Relaxed structures: I4/mcm Ta2B(001) on Pnma LaYO3(100)

3 cells of Ta2B(001) on 2 of LaYO3(100), with [010] along [001]; the film is strained by +1.7% and −1.9% in the plane and +0.1% along its normal. The learned potential PET-MAD placed the film on the substrate, for up to three pairs of terminations. DFT then relaxed up to 6 Å on each side of the interface, with the rest of the substrate held and the rest of the film rigid, and the same atoms of each slab alone.

The interface (30 B, 24 La, 72 O, 60 Ta and 24 Y atoms), relaxed in r2SCAN+rVV10:
210
Lattice="5.8676 0 0 0 16.9742 0 0 0 43.2" pbc="T T F"
O 5.118 0.135 6.945
O 5.119 4.106 6.948
O 5.118 8.622 6.945
O 5.119 12.593 6.948
O 2.282 2.12 7.413
O 2.282 10.607 7.413
La 5.817 6.365 7.596
La 5.817 14.852 7.596
Y 3.102 0.098 7.806
Y 3.101 4.144 7.808
Y 3.102 8.585 7.806
Y 3.101 12.631 7.808
La 0.062 2.122 7.9
La 0.062 10.609 7.9
O 3.574 6.364 8.017
O 3.574 14.851 8.017
O 1.266 4.877 8.97
O 1.265 7.856 8.966
O 1.266 13.364 8.97
O 1.265 16.343 8.966
O 4.008 0.545 9.679
O 4.009 3.692 9.678
O 4.008 9.032 9.679
O 4.009 12.179 9.678
O 0.772 2.121 10.357
La 2.799 6.365 10.442
O 0.772 10.609 10.357
La 2.799 14.852 10.442
Y 0.029 0.01 10.761
Y 0.031 4.232 10.761
Y 0.029 8.497 10.761
Y 0.031 12.719 10.761
La 3.021 2.121 11.121
O 5.147 6.366 11.062
La 3.021 10.608 11.121
O 5.147 14.853 11.062
O 1.808 4.83 11.965
O 1.808 7.901 11.965
O 1.808 13.317 11.965
O 1.808 16.388 11.965
O 4.741 0.587 12.646
O 4.741 3.657 12.646
O 4.741 9.074 12.646
O 4.741 12.144 12.646
O 2.17 2.122 13.46
La 0.093 6.365 13.522
O 2.17 10.609 13.46
La 0.093 14.852 13.522
Y 2.934 0 13.824
Y 2.934 4.244 13.824
Y 2.934 8.487 13.824
Y 2.934 12.731 13.824
La 5.774 2.122 14.126
La 5.774 10.609 14.126
O 3.697 6.365 14.188
O 3.697 14.852 14.188
O 1.126 4.83 15.002
O 1.126 7.901 15.002
O 1.126 13.317 15.002
O 1.126 16.388 15.002
O 4.06 0.587 15.683
O 4.06 3.657 15.683
O 4.06 9.074 15.683
O 4.06 12.144 15.683
O 0.764 2.122 16.497
O 0.764 10.609 16.497
La 2.841 6.365 16.559
La 2.841 14.852 16.559
Y 0 0 16.861
Y 0 4.244 16.861
Y 0 8.487 16.861
Y 0 12.731 16.861
La 3.027 2.122 17.163
O 5.104 6.365 17.225
La 3.027 10.609 17.163
O 5.104 14.852 17.225
O 1.808 4.83 18.039
O 1.808 7.901 18.039
O 1.808 13.317 18.039
O 1.808 16.388 18.039
O 4.741 0.587 18.72
O 4.741 3.657 18.72
O 4.741 9.074 18.72
O 4.741 12.144 18.72
O 2.245 2.067 19.613
O 2.232 10.627 19.593
La 0.127 14.888 19.629
Y 2.945 4.23 19.813
La 0.059 6.328 19.815
Y 2.943 8.461 19.859
Y 2.936 12.768 19.865
Y 2.996 16.939 19.946
O 3.613 6.35 20.125
La 5.807 10.597 20.13
La 5.788 2.168 20.203
O 3.76 14.836 20.279
O 1.044 13.275 21.025
O 1.202 4.709 21.059
O 1.271 7.946 21.231
O 1.343 16.252 21.378
O 4.213 3.713 21.633
O 4.064 9.046 21.724
O 4.262 0.498 21.754
O 3.891 12.38 21.849
O 0.714 2.107 22.43
O 0.509 10.616 22.405
La 2.98 6.221 22.515
O 5.243 6.316 22.459
La 2.88 14.706 22.708
La 2.966 2.205 22.918
Y 5.764 8.412 22.928
La 2.759 10.641 22.935
Y 5.776 12.724 22.912
Y 0.074 4.273 22.985
Y 0.089 0.058 23.099
O 5.184 14.86 23.5
O 2.179 4.381 23.714
O 1.883 12.855 23.824
O 2.194 0.453 24.53
O 1.216 9.037 24.686
Ta 2.305 4.472 25.736
Ta 5.143 14.821 25.655
Ta 1.523 13.009 25.797
Ta 4.216 0.799 25.956
Ta 1.266 1.616 26.012
Ta 5.231 3.527 26.042
Ta 4.305 6.385 26.001
Ta 1.417 7.297 25.982
Ta 5.244 9.221 26.009
Ta 4.314 12.023 26.029
Ta 2.372 15.788 25.982
Ta 2.361 10.046 26.076
B 0.286 16.703 27
B 3.235 2.614 27.128
B 0.414 5.413 27.068
B 0.424 11.107 27.057
B 3.339 13.912 27.131
B 3.331 8.238 27.184
Ta 1.349 14.857 28.332
Ta 4.305 15.79 28.334
Ta 2.296 0.69 28.383
Ta 5.242 1.624 28.402
Ta 1.333 3.542 28.372
Ta 4.289 4.483 28.384
Ta 2.315 6.356 28.387
Ta 5.268 7.284 28.392
Ta 1.356 9.201 28.418
Ta 4.315 10.133 28.427
Ta 2.341 12.022 28.39
Ta 5.283 12.962 28.357
B 3.314 13.914 29.527
B 3.297 2.586 29.564
B 0.371 5.411 29.628
B 3.313 8.243 29.586
B 0.386 11.087 29.633
B 0.366 16.728 29.629
Ta 4.262 0.69 30.805
Ta 1.343 1.651 30.797
Ta 5.26 3.515 30.804
Ta 2.329 4.472 30.805
Ta 4.272 6.346 30.808
Ta 1.344 7.312 30.812
Ta 5.275 9.175 30.822
Ta 2.348 10.143 30.814
Ta 4.281 12.025 30.795
Ta 1.355 12.98 30.797
Ta 5.261 14.835 30.795
Ta 2.338 15.79 30.785
B 3.308 2.588 31.977
B 0.374 5.416 31.972
B 3.308 8.246 31.977
B 0.374 11.074 31.972
B 3.308 13.904 31.977
B 0.374 16.732 31.972
Ta 2.316 0.705 33.225
Ta 5.252 1.642 33.227
Ta 1.364 3.534 33.226
Ta 4.298 4.473 33.226
Ta 2.316 6.363 33.225
Ta 5.252 7.3 33.227
Ta 1.364 9.192 33.226
Ta 4.298 10.131 33.226
Ta 2.316 12.021 33.225
Ta 5.252 12.958 33.227
Ta 1.364 14.85 33.226
Ta 4.298 15.789 33.226
B 3.308 2.587 34.47
B 0.376 5.417 34.473
B 3.308 8.245 34.47
B 0.376 11.075 34.473
B 3.308 13.903 34.47
B 0.376 16.734 34.473
Ta 4.317 0.711 35.67
Ta 1.381 1.638 35.669
Ta 5.237 3.538 35.666
Ta 2.303 4.47 35.666
Ta 4.317 6.369 35.67
Ta 1.381 7.296 35.669
Ta 5.237 9.196 35.666
Ta 2.303 10.128 35.666
Ta 4.317 12.027 35.67
Ta 1.381 12.954 35.669
Ta 5.237 14.854 35.666
Ta 2.303 15.786 35.666
B 3.308 2.59 36.301
B 0.377 5.414 36.305
B 3.308 8.248 36.301
B 0.377 11.073 36.305
B 3.308 13.906 36.301
B 0.377 16.731 36.305

The strained slab of I4/mcm Ta2B(001) alone (30 B and 60 Ta atoms), relaxed in r2SCAN+rVV10:
90
Lattice="5.8676 0 0 0 16.9742 0 0 0 24" pbc="T T F"
Ta 4.286 0.66 6.837
Ta 1.35 1.611 6.837
Ta 5.308 3.491 6.837
Ta 2.372 4.441 6.837
Ta 4.286 6.318 6.837
Ta 1.35 7.269 6.838
Ta 5.308 9.149 6.837
Ta 2.372 10.1 6.837
Ta 4.286 11.976 6.838
Ta 1.35 12.927 6.837
Ta 5.308 14.807 6.837
Ta 2.372 15.758 6.837
B 3.329 2.551 7.966
B 0.395 5.38 7.97
B 3.329 8.209 7.966
B 0.395 11.038 7.97
B 3.329 13.867 7.966
B 0.395 16.696 7.97
Ta 2.338 0.673 9.237
Ta 5.271 1.6 9.237
Ta 1.387 3.501 9.237
Ta 4.32 4.428 9.237
Ta 2.338 6.331 9.237
Ta 5.271 7.258 9.237
Ta 1.387 9.159 9.237
Ta 4.32 10.086 9.237
Ta 2.338 11.989 9.237
Ta 5.271 12.916 9.236
Ta 1.387 14.818 9.237
Ta 4.32 15.745 9.237
B 3.329 2.551 10.43
B 0.396 5.38 10.429
B 3.329 8.209 10.43
B 0.396 11.038 10.429
B 3.329 13.867 10.431
B 0.396 16.696 10.429
Ta 4.298 0.655 11.66
Ta 1.364 1.618 11.66
Ta 5.294 3.484 11.661
Ta 2.361 4.446 11.66
Ta 4.298 6.313 11.66
Ta 1.364 7.276 11.66
Ta 5.294 9.142 11.661
Ta 2.361 10.104 11.66
Ta 4.298 11.971 11.66
Ta 1.364 12.934 11.66
Ta 5.294 14.8 11.661
Ta 2.361 15.762 11.66
B 3.33 2.55 12.836
B 0.395 5.379 12.832
B 3.33 8.209 12.836
B 0.395 11.037 12.832
B 3.33 13.867 12.836
B 0.395 16.695 12.832
Ta 2.337 0.668 14.085
Ta 5.274 1.605 14.086
Ta 1.385 3.496 14.085
Ta 4.319 4.436 14.086
Ta 2.337 6.326 14.085
Ta 5.274 7.263 14.086
Ta 1.385 9.154 14.085
Ta 4.319 10.094 14.086
Ta 2.337 11.984 14.085
Ta 5.274 12.921 14.086
Ta 1.385 14.812 14.085
Ta 4.319 15.752 14.086
B 3.33 2.55 15.329
B 0.397 5.38 15.332
B 3.33 8.208 15.329
B 0.397 11.038 15.332
B 3.33 13.866 15.329
B 0.397 16.697 15.332
Ta 4.338 0.674 16.53
Ta 1.403 1.601 16.529
Ta 5.258 3.501 16.526
Ta 2.325 4.433 16.526
Ta 4.338 6.332 16.53
Ta 1.403 7.259 16.529
Ta 5.258 9.159 16.526
Ta 2.325 10.091 16.526
Ta 4.338 11.99 16.53
Ta 1.403 12.917 16.529
Ta 5.258 14.817 16.526
Ta 2.325 15.749 16.526
B 3.329 2.553 17.161
B 0.398 5.377 17.165
B 3.329 8.211 17.161
B 0.398 11.035 17.165
B 3.329 13.869 17.161
B 0.398 16.694 17.165

The interface (30 B, 24 La, 72 O, 60 Ta and 24 Y atoms), relaxed in r2SCAN+rVV10:
210
Lattice="5.8676 0 0 0 16.9742 0 0 0 43.2" pbc="T T F"
O 5.118 0.135 6.915
O 5.119 4.106 6.918
O 5.118 8.622 6.915
O 5.119 12.593 6.918
O 2.282 2.12 7.383
O 2.282 10.607 7.383
La 5.817 6.365 7.566
La 5.817 14.852 7.566
Y 3.102 0.098 7.776
Y 3.101 4.144 7.778
Y 3.102 8.585 7.776
Y 3.101 12.631 7.778
La 0.062 2.122 7.87
La 0.062 10.609 7.87
O 3.574 6.364 7.987
O 3.574 14.851 7.987
O 1.266 4.877 8.94
O 1.265 7.856 8.936
O 1.266 13.364 8.94
O 1.265 16.343 8.936
O 4.008 0.545 9.649
O 4.009 3.692 9.648
O 4.008 9.032 9.649
O 4.009 12.179 9.648
O 0.772 2.121 10.327
O 0.772 10.609 10.327
La 2.799 6.365 10.412
La 2.799 14.852 10.412
Y 0.029 0.01 10.731
Y 0.031 4.232 10.732
Y 0.029 8.497 10.731
Y 0.031 12.719 10.732
O 5.147 6.366 11.032
O 5.147 14.853 11.032
La 3.021 2.121 11.092
La 3.021 10.608 11.092
O 1.808 4.83 11.935
O 1.808 7.901 11.935
O 1.808 13.317 11.935
O 1.808 16.388 11.935
O 4.741 0.587 12.616
O 4.741 3.657 12.616
O 4.741 9.074 12.616
O 4.741 12.144 12.616
O 2.17 2.122 13.43
O 2.17 10.609 13.43
La 0.093 6.365 13.492
La 0.093 14.852 13.492
Y 2.934 0 13.794
Y 2.934 4.244 13.794
Y 2.934 8.487 13.794
Y 2.934 12.731 13.794
La 5.774 2.122 14.096
La 5.774 10.609 14.096
O 3.697 6.365 14.158
O 3.697 14.852 14.158
O 1.126 4.83 14.972
O 1.126 7.901 14.972
O 1.126 13.317 14.972
O 1.126 16.388 14.972
O 4.06 0.587 15.653
O 4.06 3.657 15.653
O 4.06 9.074 15.653
O 4.06 12.144 15.653
O 0.764 2.122 16.468
La 2.841 6.365 16.529
O 0.764 10.609 16.468
La 2.841 14.852 16.529
Y 0 0 16.831
Y 0 4.244 16.831
Y 0 8.487 16.831
Y 0 12.731 16.831
La 3.027 2.122 17.134
La 3.027 10.609 17.134
O 5.104 6.365 17.195
O 5.104 14.852 17.195
O 1.808 4.83 18.01
O 1.808 7.901 18.01
O 1.808 13.317 18.01
O 1.808 16.388 18.01
O 4.741 0.587 18.691
O 4.741 3.657 18.691
O 4.741 9.074 18.691
O 4.741 12.144 18.691
La 0.118 6.388 19.542
O 2.198 10.573 19.537
O 2.245 2.163 19.552
Y 2.958 4.277 19.843
Y 2.913 12.711 19.826
La 0.029 14.819 19.756
Y 2.925 16.962 19.84
Y 2.948 8.483 19.861
La 5.855 2.063 20.114
O 3.527 14.848 20.143
O 3.732 6.367 20.229
La 5.786 10.67 20.185
O 1.04 16.667 20.949
O 1.11 7.88 21.047
O 1.05 13.04 20.951
O 1.136 4.85 21.122
O 4.035 8.983 21.744
O 4.075 12.192 21.729
O 3.948 3.893 21.849
O 3.934 0.477 21.866
O 5.346 14.855 22.304
O 0.569 2.138 22.432
O 0.612 10.589 22.547
La 2.875 6.298 22.569
La 3.045 14.804 22.57
Y 5.823 4.283 22.938
Y 5.836 8.464 22.9
Y 0.018 12.811 22.931
Y 5.849 16.911 22.877
La 2.835 2.213 23.02
La 2.866 10.622 23.023
O 5.189 6.404 23.557
O 1.903 7.914 23.837
O 2.071 13.025 23.761
O 1.776 4.704 24.203
O 1.703 16.038 24.266
B 4.393 14.422 25.193
B 4.357 3.128 25.261
B 4.394 8.918 25.258
Ta 5.186 6.859 25.712
Ta 2.372 7.927 25.749
Ta 2.39 13.302 25.711
Ta 3.208 4.962 25.836
Ta 0.442 15.473 25.843
Ta 3.275 16.282 25.836
Ta 5.286 1.25 26.046
Ta 0.488 4.046 25.97
Ta 0.419 9.856 26.058
Ta 3.334 10.698 26.139
Ta 5.322 12.552 26.118
Ta 2.387 2.103 26.153
B 4.352 8.748 27.049
B 4.305 14.47 27.009
B 4.363 3.193 27.084
B 1.363 6.027 27.058
B 1.364 0.288 27.294
B 1.418 11.655 27.383
Ta 3.358 6.924 28.344
Ta 0.395 7.863 28.337
Ta 2.422 15.374 28.343
Ta 3.396 1.276 28.425
Ta 0.396 2.231 28.423
Ta 2.394 4.099 28.384
Ta 5.294 5.053 28.379
Ta 2.397 9.696 28.434
Ta 5.275 10.653 28.449
Ta 3.383 12.63 28.413
Ta 0.389 13.575 28.401
Ta 5.282 16.299 28.391
B 1.401 11.639 29.445
B 1.4 0.293 29.454
B 1.395 5.979 29.561
B 4.331 3.161 29.682
B 4.332 8.778 29.713
B 4.327 14.467 29.745
Ta 5.314 1.25 30.819
Ta 2.381 2.207 30.817
Ta 0.409 4.079 30.817
Ta 3.344 5.035 30.818
Ta 5.314 6.908 30.819
Ta 2.381 7.865 30.817
Ta 0.409 9.737 30.817
Ta 3.344 10.693 30.818
Ta 5.314 12.566 30.819
Ta 2.381 13.523 30.817
Ta 0.409 15.395 30.817
Ta 3.344 16.351 30.818
B 4.33 3.142 31.958
B 4.33 8.8 31.958
B 4.33 14.458 31.958
B 1.396 0.313 32.081
B 1.396 5.971 32.081
B 1.396 11.629 32.081
Ta 3.342 1.275 33.26
Ta 0.387 2.203 33.261
Ta 2.404 4.083 33.261
Ta 5.317 5.012 33.259
Ta 3.342 6.933 33.26
Ta 0.387 7.861 33.261
Ta 2.404 9.741 33.261
Ta 5.317 10.67 33.259
Ta 3.342 12.591 33.26
Ta 0.387 13.52 33.261
Ta 2.404 15.399 33.261
Ta 5.317 16.328 33.259
B 1.398 0.314 34.415
B 1.398 5.972 34.415
B 1.398 11.63 34.415
B 4.328 3.143 34.534
B 4.328 8.801 34.534
B 4.328 14.459 34.534
Ta 5.334 1.255 35.678
Ta 2.379 2.176 35.682
Ta 0.413 4.107 35.68
Ta 3.325 5.036 35.676
Ta 5.334 6.913 35.678
Ta 2.379 7.834 35.682
Ta 0.413 9.765 35.68
Ta 3.325 10.694 35.676
Ta 5.334 12.571 35.678
Ta 2.379 13.492 35.682
Ta 0.413 15.423 35.68
Ta 3.325 16.352 35.676
B 4.326 3.144 36.314
B 4.326 8.803 36.314
B 4.326 14.461 36.314

The strained slab of I4/mcm Ta2B(001) alone (30 B and 60 Ta atoms), relaxed in r2SCAN+rVV10:
90
Lattice="5.8676 0 0 0 16.9742 0 0 0 24" pbc="T T F"
B 4.312 3.144 6.487
B 4.312 8.802 6.487
B 4.312 14.46 6.487
Ta 5.326 1.249 7.16
Ta 2.353 2.174 7.162
Ta 0.404 4.115 7.162
Ta 3.299 5.04 7.16
Ta 5.326 6.907 7.16
Ta 2.353 7.832 7.162
Ta 0.404 9.773 7.162
Ta 3.299 10.698 7.16
Ta 5.326 12.565 7.16
Ta 2.353 13.49 7.162
Ta 0.404 15.431 7.162
Ta 3.299 16.356 7.16
B 4.313 3.144 8.278
B 4.313 8.802 8.278
B 4.313 14.46 8.278
B 1.379 0.315 8.501
B 1.379 5.973 8.501
B 1.379 11.631 8.501
Ta 3.361 1.284 9.588
Ta 0.369 2.231 9.582
Ta 2.389 4.057 9.582
Ta 5.264 5.004 9.588
Ta 3.361 6.942 9.588
Ta 0.369 7.889 9.582
Ta 2.389 9.715 9.582
Ta 5.264 10.662 9.588
Ta 3.361 12.6 9.588
Ta 0.369 13.547 9.582
Ta 2.389 15.373 9.582
Ta 5.264 16.32 9.588
B 1.379 0.315 10.636
B 1.379 5.973 10.636
B 1.379 11.631 10.636
B 4.313 3.144 10.892
B 4.313 8.802 10.892
B 4.313 14.46 10.892
Ta 5.298 1.252 12.004
Ta 2.364 2.208 12.003
Ta 0.393 4.081 12.003
Ta 3.327 5.037 12.004
Ta 5.298 6.91 12.004
Ta 2.364 7.866 12.003
Ta 0.393 9.739 12.003
Ta 3.327 10.695 12.004
Ta 5.298 12.568 12.004
Ta 2.364 13.524 12.003
Ta 0.393 15.397 12.003
Ta 3.327 16.353 12.004
B 4.314 3.143 13.143
B 4.314 8.801 13.143
B 4.314 14.46 13.143
B 1.38 0.314 13.266
B 1.38 5.972 13.266
B 1.38 11.63 13.266
Ta 3.325 1.277 14.445
Ta 0.37 2.205 14.447
Ta 2.387 4.085 14.446
Ta 5.3 5.013 14.444
Ta 3.325 6.935 14.445
Ta 0.37 7.863 14.447
Ta 2.387 9.743 14.446
Ta 5.3 10.671 14.444
Ta 3.325 12.593 14.445
Ta 0.37 13.521 14.447
Ta 2.387 15.401 14.446
Ta 5.3 16.329 14.444
B 1.381 0.315 15.6
B 1.381 5.973 15.6
B 1.381 11.631 15.6
B 4.312 3.144 15.719
B 4.312 8.802 15.719
B 4.312 14.46 15.719
Ta 5.317 1.257 16.863
Ta 2.363 2.177 16.868
Ta 0.397 4.109 16.866
Ta 3.309 5.038 16.862
Ta 5.317 6.915 16.863
Ta 2.363 7.835 16.868
Ta 0.397 9.767 16.866
Ta 3.309 10.696 16.862
Ta 5.317 12.573 16.863
Ta 2.363 13.493 16.868
Ta 0.397 15.425 16.866
Ta 3.309 16.354 16.862
B 4.31 3.146 17.5
B 4.31 8.804 17.5
B 4.31 14.462 17.5

The interface (30 B, 24 La, 72 O, 60 Ta and 24 Y atoms), relaxed in r2SCAN+rVV10:
210
Lattice="5.8676 0 0 0 16.9742 0 0 0 43.2" pbc="T T F"
O 5.118 0.135 7.239
O 5.119 4.106 7.242
O 5.118 8.622 7.239
O 5.119 12.593 7.242
O 2.282 2.12 7.707
O 2.282 10.607 7.707
La 5.817 6.365 7.89
La 5.817 14.852 7.89
Y 3.102 0.098 8.1
Y 3.101 4.144 8.102
Y 3.102 8.585 8.1
Y 3.101 12.631 8.102
La 0.062 2.122 8.194
La 0.062 10.609 8.194
O 3.574 6.364 8.311
O 3.574 14.851 8.311
O 1.266 4.877 9.264
O 1.265 7.856 9.26
O 1.266 13.364 9.264
O 1.265 16.343 9.26
O 4.008 0.545 9.973
O 4.009 3.692 9.972
O 4.008 9.032 9.973
O 4.009 12.179 9.972
O 0.772 2.121 10.651
La 2.799 6.365 10.736
O 0.772 10.609 10.651
La 2.799 14.852 10.736
Y 0.029 0.01 11.055
Y 0.031 4.232 11.055
Y 0.029 8.497 11.055
Y 0.031 12.719 11.055
La 3.021 2.121 11.415
O 5.147 6.366 11.355
La 3.021 10.608 11.415
O 5.147 14.853 11.355
O 1.808 4.83 12.259
O 1.808 7.901 12.259
O 1.808 13.317 12.259
O 1.808 16.388 12.259
O 4.741 0.587 12.94
O 4.741 3.657 12.94
O 4.741 9.074 12.94
O 4.741 12.144 12.94
O 2.17 2.122 13.754
La 0.093 6.365 13.816
O 2.17 10.609 13.754
La 0.093 14.852 13.816
Y 2.934 0 14.118
Y 2.934 4.244 14.118
Y 2.934 8.487 14.118
Y 2.934 12.731 14.118
La 5.774 2.122 14.42
La 5.774 10.609 14.42
O 3.697 6.365 14.482
O 3.697 14.852 14.482
O 1.126 4.83 15.296
O 1.126 7.901 15.296
O 1.126 13.317 15.296
O 1.126 16.388 15.296
O 4.06 0.587 15.977
O 4.06 3.657 15.977
O 4.06 9.074 15.977
O 4.06 12.144 15.977
O 0.764 2.122 16.791
O 0.764 10.609 16.791
La 2.841 6.365 16.853
La 2.841 14.852 16.853
Y 0 0 17.155
Y 0 4.244 17.155
Y 0 8.487 17.155
Y 0 12.731 17.155
La 3.027 2.122 17.457
O 5.104 6.365 17.519
La 3.027 10.609 17.457
O 5.104 14.852 17.519
O 1.808 4.83 18.333
O 1.808 7.901 18.333
O 1.808 13.317 18.333
O 1.808 16.388 18.333
O 4.741 0.587 19.014
O 4.741 3.657 19.014
O 4.741 9.074 19.014
O 4.741 12.144 19.014
O 2.208 2.107 19.882
O 2.202 10.631 19.916
La 0.096 14.845 20.031
Y 2.914 4.253 20.136
La 0.009 6.371 20.101
Y 2.916 8.486 20.117
Y 2.964 12.736 20.139
Y 2.95 16.959 20.16
La 5.769 2.137 20.466
O 3.554 6.368 20.461
La 5.753 10.563 20.511
O 3.691 14.858 20.468
O 1.106 8.032 21.317
O 1.234 4.775 21.511
O 1.279 13.326 21.494
O 1.256 16.396 21.511
O 4.138 9.05 21.941
O 4.099 3.666 22.002
O 4.147 12.272 22.032
O 4.127 0.535 22.056
O 0.651 2.127 22.713
O 5.162 6.337 22.756
La 2.874 6.402 22.836
O 0.57 10.637 22.848
La 2.971 14.751 22.866
O 5.194 14.878 23.055
La 2.86 2.15 23.246
Y 5.846 8.394 23.232
La 2.836 10.551 23.197
Y 5.855 16.958 23.247
Y 5.781 4.282 23.269
Y 0.04 12.789 23.259
O 2.067 8.273 23.951
O 1.827 4.343 24.516
O 2.439 12.914 24.493
O 2.429 16.924 24.599
B 2.977 4.617 25.292
B 2.871 15.85 25.487
B 5.737 1.824 25.564
B 5.709 7.363 25.685
B 2.871 10.232 25.792
B 5.703 13.019 25.756
Ta 1.871 8.316 26.03
Ta 1.796 13.989 26.195
Ta 3.823 0.831 26.272
Ta 1.81 2.77 26.348
Ta 0.906 5.514 26.326
Ta 3.777 12.139 26.273
Ta 4.845 14.99 26.291
Ta 0.907 16.898 26.295
Ta 4.719 3.637 26.353
Ta 3.838 6.446 26.392
Ta 4.801 9.285 26.402
Ta 0.854 11.138 26.367
B 2.809 15.908 27.396
B 5.745 1.745 27.474
B 5.808 7.405 27.497
B 5.738 13.071 27.535
B 2.837 10.236 27.573
B 2.814 4.588 27.7
Ta 1.834 0.8 28.734
Ta 1.833 6.49 28.745
Ta 0.876 9.285 28.748
Ta 1.845 12.145 28.743
Ta 3.78 14.054 28.707
Ta 0.866 14.972 28.747
Ta 4.752 16.848 28.73
Ta 3.811 2.677 28.755
Ta 0.859 3.62 28.755
Ta 4.791 5.538 28.767
Ta 3.815 8.338 28.757
Ta 4.784 11.191 28.777
B 2.819 4.584 29.867
B 5.758 1.743 29.997
B 5.757 7.418 30.034
B 2.822 10.243 29.967
B 5.745 13.089 29.968
B 2.818 15.908 30.002
Ta 3.804 0.823 31.174
Ta 1.832 2.695 31.174
Ta 4.767 3.651 31.175
Ta 0.87 5.524 31.175
Ta 3.804 6.481 31.174
Ta 1.832 8.353 31.174
Ta 4.767 9.309 31.175
Ta 0.87 11.182 31.175
Ta 3.804 12.139 31.174
Ta 1.832 14.011 31.174
Ta 4.767 14.967 31.175
Ta 0.87 16.84 31.175
B 5.753 1.758 32.379
B 2.819 4.586 32.381
B 5.753 7.416 32.379
B 2.819 10.244 32.381
B 5.753 13.074 32.379
B 2.819 15.902 32.381
Ta 1.815 0.802 33.612
Ta 3.823 2.715 33.613
Ta 0.888 3.631 33.612
Ta 4.748 5.545 33.613
Ta 1.815 6.46 33.612
Ta 3.823 8.373 33.613
Ta 0.888 9.289 33.612
Ta 4.748 11.204 33.613
Ta 1.815 12.118 33.612
Ta 3.823 14.031 33.613
Ta 0.888 14.947 33.612
Ta 4.748 16.862 33.613
B 2.822 4.586 34.842
B 2.822 10.244 34.842
B 2.822 15.902 34.842
B 5.753 1.756 34.853
B 5.753 7.415 34.853
B 5.753 13.073 34.853
Ta 3.78 0.803 35.99
Ta 1.855 2.715 35.989
Ta 4.783 3.641 35.99
Ta 0.857 5.534 35.99
Ta 3.78 6.461 35.99
Ta 1.855 8.373 35.989
Ta 4.783 9.3 35.99
Ta 0.857 11.192 35.99
Ta 3.78 12.119 35.99
Ta 1.855 14.031 35.989
Ta 4.783 14.958 35.99
Ta 0.857 16.85 35.99

The strained slab of I4/mcm Ta2B(001) alone (30 B and 60 Ta atoms), relaxed in r2SCAN+rVV10:
90
Lattice="5.8676 0 0 0 16.9742 0 0 0 24" pbc="T T F"
B 5.754 1.702 6.845
B 2.82 4.531 6.845
B 5.754 7.36 6.845
B 2.82 10.189 6.845
B 5.754 13.018 6.845
B 2.82 15.847 6.845
Ta 3.809 0.763 7.502
Ta 1.832 2.64 7.502
Ta 4.765 3.592 7.502
Ta 0.875 5.469 7.502
Ta 3.809 6.421 7.502
Ta 1.832 8.298 7.502
Ta 4.765 9.25 7.502
Ta 0.875 11.127 7.502
Ta 3.809 12.079 7.502
Ta 1.832 13.956 7.502
Ta 4.765 14.908 7.502
Ta 0.875 16.785 7.502
B 5.754 1.702 8.701
B 2.82 4.531 8.702
B 5.754 7.36 8.701
B 2.82 10.189 8.702
B 5.754 13.018 8.702
B 2.82 15.847 8.702
Ta 1.844 0.763 9.934
Ta 3.797 2.64 9.933
Ta 0.863 3.592 9.933
Ta 4.778 5.47 9.933
Ta 1.844 6.421 9.934
Ta 3.797 8.298 9.933
Ta 0.863 9.25 9.933
Ta 4.778 11.128 9.933
Ta 1.844 12.079 9.934
Ta 3.797 13.956 9.934
Ta 0.863 14.908 9.933
Ta 4.778 16.786 9.933
B 5.754 1.702 11.159
B 2.82 4.531 11.157
B 5.754 7.36 11.159
B 2.82 10.189 11.157
B 5.754 13.018 11.159
B 2.82 15.847 11.157
Ta 3.806 0.766 12.352
Ta 1.834 2.638 12.352
Ta 4.769 3.594 12.353
Ta 0.872 5.467 12.354
Ta 3.806 6.424 12.352
Ta 1.834 8.296 12.352
Ta 4.769 9.252 12.353
Ta 0.872 11.125 12.354
Ta 3.806 12.082 12.352
Ta 1.834 13.954 12.352
Ta 4.769 14.91 12.353
Ta 0.872 16.783 12.354
B 5.755 1.701 13.558
B 2.821 4.529 13.56
B 5.755 7.359 13.558
B 2.821 10.187 13.56
B 5.755 13.017 13.558
B 2.821 15.845 13.56
Ta 1.817 0.745 14.791
Ta 3.825 2.658 14.792
Ta 0.89 3.574 14.79
Ta 4.751 5.489 14.791
Ta 1.817 6.403 14.791
Ta 3.825 8.316 14.792
Ta 0.89 9.232 14.79
Ta 4.751 11.147 14.791
Ta 1.817 12.061 14.791
Ta 3.825 13.974 14.792
Ta 0.89 14.89 14.79
Ta 4.751 16.805 14.791
B 5.755 1.7 16.032
B 2.824 4.529 16.021
B 5.755 7.358 16.032
B 2.824 10.187 16.021
B 5.755 13.016 16.032
B 2.824 15.845 16.021
Ta 3.782 0.746 17.168
Ta 1.857 2.659 17.167
Ta 4.785 3.585 17.169
Ta 0.86 5.477 17.169
Ta 3.782 6.404 17.168
Ta 1.857 8.317 17.167
Ta 4.785 9.243 17.169
Ta 0.86 11.135 17.169
Ta 3.782 12.062 17.168
Ta 1.857 13.975 17.167
Ta 4.785 14.901 17.169
Ta 0.86 16.793 17.169
